Relaxed structures from a DFT study of CH3C(CH2)CCH adsorbed on Ru/Si-terminated CsCl-type RuSi(110)

They can include metastable forms and reference structures, such as a clean host or a free molecule. Learned potentials proposed many of the starting structures, and made any amorphous part.

A slab (C5H6Ru32Si32), relaxed in rev-vdW-DF2 with the first 32 atoms held:
75
Lattice="10.1525 0 0 -3.3842 9.5719 0 0 0 25" pbc="T T F"
Ru 0.846 1.196 6
Si 3.384 1.196 6
Ru 5.922 1.196 6
Si 8.46 1.196 6
Si 0 3.59 6
Ru 2.538 3.59 6
Si 5.076 3.59 6
Ru 7.614 3.59 6
Ru -0.846 5.982 6
Si 1.692 5.982 6
Ru 4.23 5.982 6
Si 6.768 5.982 6
Si -1.692 8.375 6
Ru 0.846 8.375 6
Si 3.384 8.375 6
Ru 5.922 8.375 6
Si 0 0 8.072
Ru 2.538 0 8.072
Si 5.076 0 8.072
Ru 7.614 0 8.072
Ru -0.846 2.393 8.072
Si 1.692 2.393 8.072
Ru 4.23 2.393 8.072
Si 6.768 2.393 8.072
Si -1.692 4.786 8.072
Ru 0.846 4.786 8.072
Si 3.384 4.786 8.072
Ru 5.922 4.786 8.072
Ru -2.538 7.179 8.072
Si 0 7.179 8.072
Ru 2.538 7.179 8.072
Si 5.076 7.179 8.072
Ru -0.83 6 10.045
Ru 0.88 1.183 10.063
Ru 2.546 3.577 10.101
Ru 4.211 5.992 10.073
Ru 0.866 8.41 10.078
Ru 5.94 8.364 10.065
Si 3.371 1.195 10.218
Si 8.504 1.163 10.153
Ru 5.882 1.268 10.184
Si -0.011 3.591 10.167
Si 5.038 3.59 10.247
Ru 7.616 3.612 10.193
Si 1.668 5.993 10.172
Si 6.766 5.974 10.177
Si -1.686 8.364 10.163
Si 3.371 8.353 10.156
Ru -0.713 2.312 12.104
Ru 0.784 4.778 12.117
Ru -2.52 7.148 12.094
Ru 2.49 7.188 12.127
Ru -0.844 9.505 12.129
Ru 4.237 9.485 12.083
Si 5.046 0.023 12.212
Si 7.013 2.222 12.182
Si 3.294 4.845 12.174
Ru 5.788 4.904 12.159
Si 1.718 2.373 12.263
Ru 4.097 2.468 12.327
Si -0.032 7.117 12.285
Si 5.06 7.189 12.318
Si 6.752 9.495 12.28
Si 8.452 4.738 12.526
C 6.335 3.25 13.599
C 7.12 4.404 13.864
C 5.242 2.547 14.319
C 3.969 3.115 14.521
H 6.434 0.74 14.644
H 3.846 4.2 14.552
H 6.997 5.002 14.774
C 5.645 1.335 15.129
H 3.245 2.555 15.12
H 4.787 0.681 15.34
H 6.055 1.692 16.09

A slab (C5H6Ru32Si32), relaxed in rev-vdW-DF2 with the first 32 atoms held:
75
Lattice="10.1525 0 0 -3.3842 9.5719 0 0 0 25" pbc="T T F"
Ru 0.846 1.196 6
Si 3.384 1.196 6
Ru 5.922 1.196 6
Si 8.46 1.196 6
Si 0 3.59 6
Ru 2.538 3.59 6
Si 5.076 3.59 6
Ru 7.614 3.59 6
Ru -0.846 5.982 6
Si 1.692 5.982 6
Ru 4.23 5.982 6
Si 6.768 5.982 6
Si -1.692 8.375 6
Ru 0.846 8.375 6
Si 3.384 8.375 6
Ru 5.922 8.375 6
Si 0 0 8.072
Ru 2.538 0 8.072
Si 5.076 0 8.072
Ru 7.614 0 8.072
Ru -0.846 2.393 8.072
Si 1.692 2.393 8.072
Ru 4.23 2.393 8.072
Si 6.768 2.393 8.072
Si -1.692 4.786 8.072
Ru 0.846 4.786 8.072
Si 3.384 4.786 8.072
Ru 5.922 4.786 8.072
Ru -2.538 7.179 8.072
Si 0 7.179 8.072
Ru 2.538 7.179 8.072
Si 5.076 7.179 8.072
Ru 0.83 1.22 10.11
Ru 2.506 3.609 10.071
Ru -0.868 5.964 10.07
Ru 4.22 5.993 10.067
Ru 0.831 8.366 10.06
Ru 5.951 8.367 10.066
Si 3.389 1.194 10.168
Ru 5.93 1.176 10.196
Si 8.489 1.189 10.243
Ru 7.649 3.52 10.176
Si 0.006 3.583 10.194
Si 5.04 3.61 10.155
Si 1.678 5.985 10.164
Si 6.77 6.001 10.157
Si -1.678 8.364 10.17
Si 3.379 8.371 10.165
Ru 4.117 2.462 12.103
Ru 0.8 4.829 12.117
Ru 5.918 4.839 12.09
Ru -2.509 7.162 12.13
Ru 2.517 7.177 12.088
Ru 4.353 9.417 12.133
Ru -0.807 9.568 12.12
Si -1.69 4.777 12.173
Si -3.309 9.511 12.186
Ru -0.694 2.31 12.343
Si 1.681 2.41 12.287
Si 6.564 2.542 12.264
Si 3.387 4.836 12.272
Si 5.089 7.134 12.306
Si 0.023 7.229 12.277
Si 5.035 0.061 12.464
C 7.195 1.404 13.646
C 6.354 0.267 13.815
C 8.436 1.709 14.366
C 8.89 3.046 14.422
H 8.149 3.852 14.405
H 3.06 9.177 14.682
H 5.532 9.231 14.95
H -0.38 3.265 15.029
C 9.039 0.692 15.305
H -0.042 0.886 15.457
H 8.541 0.781 16.286

A slab (C5H6Ru32Si32), relaxed in rev-vdW-DF2 with the first 32 atoms held:
75
Lattice="10.1525 0 0 -3.3842 9.5719 0 0 0 25" pbc="T T F"
Ru 0.846 1.196 6
Si 3.384 1.196 6
Ru 5.922 1.196 6
Si 8.46 1.196 6
Si 0 3.59 6
Ru 2.538 3.59 6
Si 5.076 3.59 6
Ru 7.614 3.59 6
Ru -0.846 5.982 6
Si 1.692 5.982 6
Ru 4.23 5.982 6
Si 6.768 5.982 6
Si -1.692 8.375 6
Ru 0.846 8.375 6
Si 3.384 8.375 6
Ru 5.922 8.375 6
Si 0 0 8.072
Ru 2.538 0 8.072
Si 5.076 0 8.072
Ru 7.614 0 8.072
Ru -0.846 2.393 8.072
Si 1.692 2.393 8.072
Ru 4.23 2.393 8.072
Si 6.768 2.393 8.072
Si -1.692 4.786 8.072
Ru 0.846 4.786 8.072
Si 3.384 4.786 8.072
Ru 5.922 4.786 8.072
Ru -2.538 7.179 8.072
Si 0 7.179 8.072
Ru 2.538 7.179 8.072
Si 5.076 7.179 8.072
Ru 0.845 1.205 10.078
Ru 5.927 1.204 10.082
Ru 2.537 3.598 10.085
Ru 7.627 3.6 10.088
Ru 4.219 6.003 10.079
Ru 0.879 8.367 10.113
Ru 5.917 8.39 10.076
Si 3.386 1.2 10.159
Si 8.458 1.2 10.161
Si 0.01 3.582 10.218
Si 5.074 3.572 10.169
Ru -0.825 5.986 10.16
Si 1.698 5.974 10.223
Si 6.763 5.994 10.191
Si -1.731 8.372 10.215
Si 3.4 8.4 10.161
Ru 7.603 0.006 12.11
Ru 2.543 0.054 12.104
Ru 4.228 2.346 12.126
Ru 9.283 2.334 12.126
Ru 5.88 4.758 12.09
Si 3.426 4.723 12.198
Ru 0.963 4.755 12.201
Ru 2.59 7.115 12.197
Ru 7.517 7.149 12.168
Si 0.005 7.352 12.229
Si 1.664 2.41 12.298
Si 6.726 2.368 12.288
Si 8.418 4.613 12.307
Si 5.06 7.182 12.266
Si 1.712 9.549 12.285
Si 6.779 9.504 12.268
C -0.175 6.155 13.649
C -1.625 5.87 13.696
C 2.151 6.606 14.307
C 0.935 5.742 14.396
H 8.022 5.759 14.662
H 1.976 7.6 14.749
H 3.021 6.144 14.793
H -0.039 4.082 15.398
C 0.809 4.768 15.539
H 1.728 4.175 15.656
H 0.655 5.323 16.482

A slab (C5H6Ru32Si32), relaxed in rev-vdW-DF2 with the first 32 atoms held:
75
Lattice="10.1525 0 0 -3.3842 9.5719 0 0 0 25" pbc="T T F"
Ru 0.846 1.196 6
Si 3.384 1.196 6
Ru 5.922 1.196 6
Si 8.46 1.196 6
Si 0 3.59 6
Ru 2.538 3.59 6
Si 5.076 3.59 6
Ru 7.614 3.59 6
Ru -0.846 5.982 6
Si 1.692 5.982 6
Ru 4.23 5.982 6
Si 6.768 5.982 6
Si -1.692 8.375 6
Ru 0.846 8.375 6
Si 3.384 8.375 6
Ru 5.922 8.375 6
Si 0 0 8.072
Ru 2.538 0 8.072
Si 5.076 0 8.072
Ru 7.614 0 8.072
Ru -0.846 2.393 8.072
Si 1.692 2.393 8.072
Ru 4.23 2.393 8.072
Si 6.768 2.393 8.072
Si -1.692 4.786 8.072
Ru 0.846 4.786 8.072
Si 3.384 4.786 8.072
Ru 5.922 4.786 8.072
Ru -2.538 7.179 8.072
Si 0 7.179 8.072
Ru 2.538 7.179 8.072
Si 5.076 7.179 8.072
Ru 0.869 1.183 10.135
Ru 5.911 1.212 10.114
Ru 2.562 3.571 10.141
Ru 7.603 3.597 10.089
Ru -0.855 5.991 10.088
Ru 4.231 5.979 10.089
Ru 0.831 8.381 10.111
Ru 5.926 8.376 10.088
Si 3.388 1.194 10.168
Si 8.46 1.195 10.169
Si -0.026 3.607 10.176
Si 5.09 3.604 10.181
Si 1.692 5.982 10.171
Si 6.767 5.983 10.174
Si -1.7 8.357 10.181
Si 3.4 8.362 10.177
Ru 7.636 0.006 12.12
Ru 9.268 2.383 12.118
Ru 0.841 4.822 12.119
Ru 5.917 4.802 12.129
Ru 2.535 7.153 12.123
Ru 7.599 7.176 12.127
Ru 2.607 0.028 12.196
Ru 4.224 2.312 12.211
Si 1.571 2.474 12.215
Si 1.782 9.501 12.204
Si 6.754 2.402 12.271
Si -1.681 4.776 12.281
Si 3.393 4.776 12.276
Si -0.006 7.194 12.286
Si 5.061 7.191 12.27
Si -3.375 9.566 12.274
C 2.687 1.659 13.68
C 3.859 0.894 13.794
H 2.186 2 14.599
H 6.182 1.606 14.977
C 4.436 0.392 15.056
H 0.235 7.975 15.175
C 5.611 0.852 15.518
C 0.252 8.907 15.767
H -0.798 9.217 15.89
H 6.021 0.489 16.462
H 0.683 8.687 16.752
